Relaxed surfaces of Pr5As2O10Cl (C2/m)

Miller indices refer to the conventional cell with roughly a = 12.6 Å, b = 5.8 Å, c = 9.2 Å, beta = 116.5°. A slab's termination, or an adsorbate's site, needn't be the most stable one. Unless it was free, the lattice is the bulk crystal's, which may come from another functional.

A (001) slab (8 As, 4 Cl, 40 O and 20 Pr atoms), relaxed in r2SCAN+rVV10 with the first 34 atoms held:
72
Lattice="6.9129 0 0 -2.1919 10.4045 0 0 0 31.769" pbc="T T F"
O 2.288 0.552 12.508
O 3.452 3.116 12.508
O 4.649 5.755 12.508
O -1.101 8.319 12.508
Pr 5.737 3.67 12.915
Pr 1.185 8.872 12.915
O -0.146 1.526 13.856
O 1.116 4.307 13.856
O 2.215 6.728 13.856
O 3.477 9.509 13.856
Pr 2.263 2.11 14.219
Pr 4.623 7.312 14.219
As 5.907 0.456 15.012
O 4.302 1.185 15.02
As 1.355 5.658 15.012
O -0.251 6.387 15.02
Cl 4.233 4.352 15.884
Cl -0.319 9.555 15.884
O 1.804 2.318 16.749
O 4.165 7.52 16.749
As 0.199 3.047 16.757
As 2.559 8.249 16.757
Pr 3.843 1.393 17.55
Pr -0.709 6.595 17.55
O 6.252 1.977 17.913
O 0.437 4.398 17.913
O 1.699 7.179 17.913
O 2.798 9.6 17.913
Pr 2.729 5.035 18.854
Pr -1.823 10.237 18.854
O 2.654 0.386 19.261
O 3.818 2.95 19.261
O 5.015 5.589 19.261
O -0.735 8.153 19.261
Cl 4.941 0.93 8.246
As 3.515 4.788 8.606
As -1.156 9.784 8.605
O 0.22 8.755 8.858
O 5.171 4.391 8.959
Pr 0.056 3.016 9.482
Pr 2.39 8.394 9.488
O 1.32 0.807 9.711
O 2.555 3.678 9.679
O 3.469 6.211 9.708
O 4.741 8.876 9.786
Pr -1.034 6.738 10.734
Pr 3.524 1.545 10.757
O 0.124 4.618 11.142
O 5.866 2.078 11.191
O 1.261 7.278 11.179
O 2.415 9.856 11.208
Pr 2.365 5.208 11.799
Pr -2.169 10.379 11.816
Pr 6.083 3.528 19.953
Pr 1.549 8.699 19.97
O 0.24 1.424 20.578
O 1.499 4.051 20.561
O 2.653 6.629 20.59
O 3.79 9.289 20.627
Pr 2.582 1.957 21.012
Pr 4.948 7.17 21.035
O -0.826 5.031 21.983
O 4.786 2.696 22.058
O 0.445 7.697 22.061
O 1.359 10.23 22.09
Pr 6.051 0.487 22.287
Pr 1.524 5.513 22.281
O -1.257 9.516 22.81
O 3.694 5.153 22.911
As 5.07 4.123 23.164
As 0.399 9.119 23.163
Cl 1.165 2.572 23.523

A (001) slab (4 As, 2 Cl, 20 O and 10 Pr atoms), relaxed in r2SCAN+rVV10 with the first 15 atoms held:
36
Lattice="5.7127 0 0 -2.8564 6.2952 0 0 0 30.9042" pbc="T T F"
O 1.449 1.856 12.508
O 4.264 1.856 12.508
Pr 0 3.708 12.915
O -1.527 5.532 13.856
O 1.527 5.532 13.856
Pr 2.856 1.189 14.219
O 2.856 3.428 15.02
As 2.856 5.191 15.012
Cl 0 2.057 15.884
O 2.856 0.685 16.749
As 0 5.217 16.757
Pr 2.856 2.924 17.55
O -1.329 4.876 17.913
O 1.329 4.876 17.913
Pr 0 0.405 18.854
Cl 2.856 4.225 8.24
As 0 1.188 8.648
O 0 2.803 9.213
Pr 0 5.04 9.454
O 1.366 0.665 9.727
O 4.347 0.665 9.727
Pr 2.856 2.611 10.69
O -1.4 4.472 11.246
O 1.4 4.472 11.246
Pr 0 0.019 11.707
O 1.442 2.259 19.332
O 4.27 2.259 19.332
Pr 0 4.108 19.889
O -1.439 5.952 20.66
O 1.439 5.952 20.66
Pr 2.856 1.572 21.003
O -1.346 3.349 22.108
O 1.346 3.349 22.108
Pr 2.856 5.318 22.275
O 0 1.188 23.064
As 0 2.921 23.22
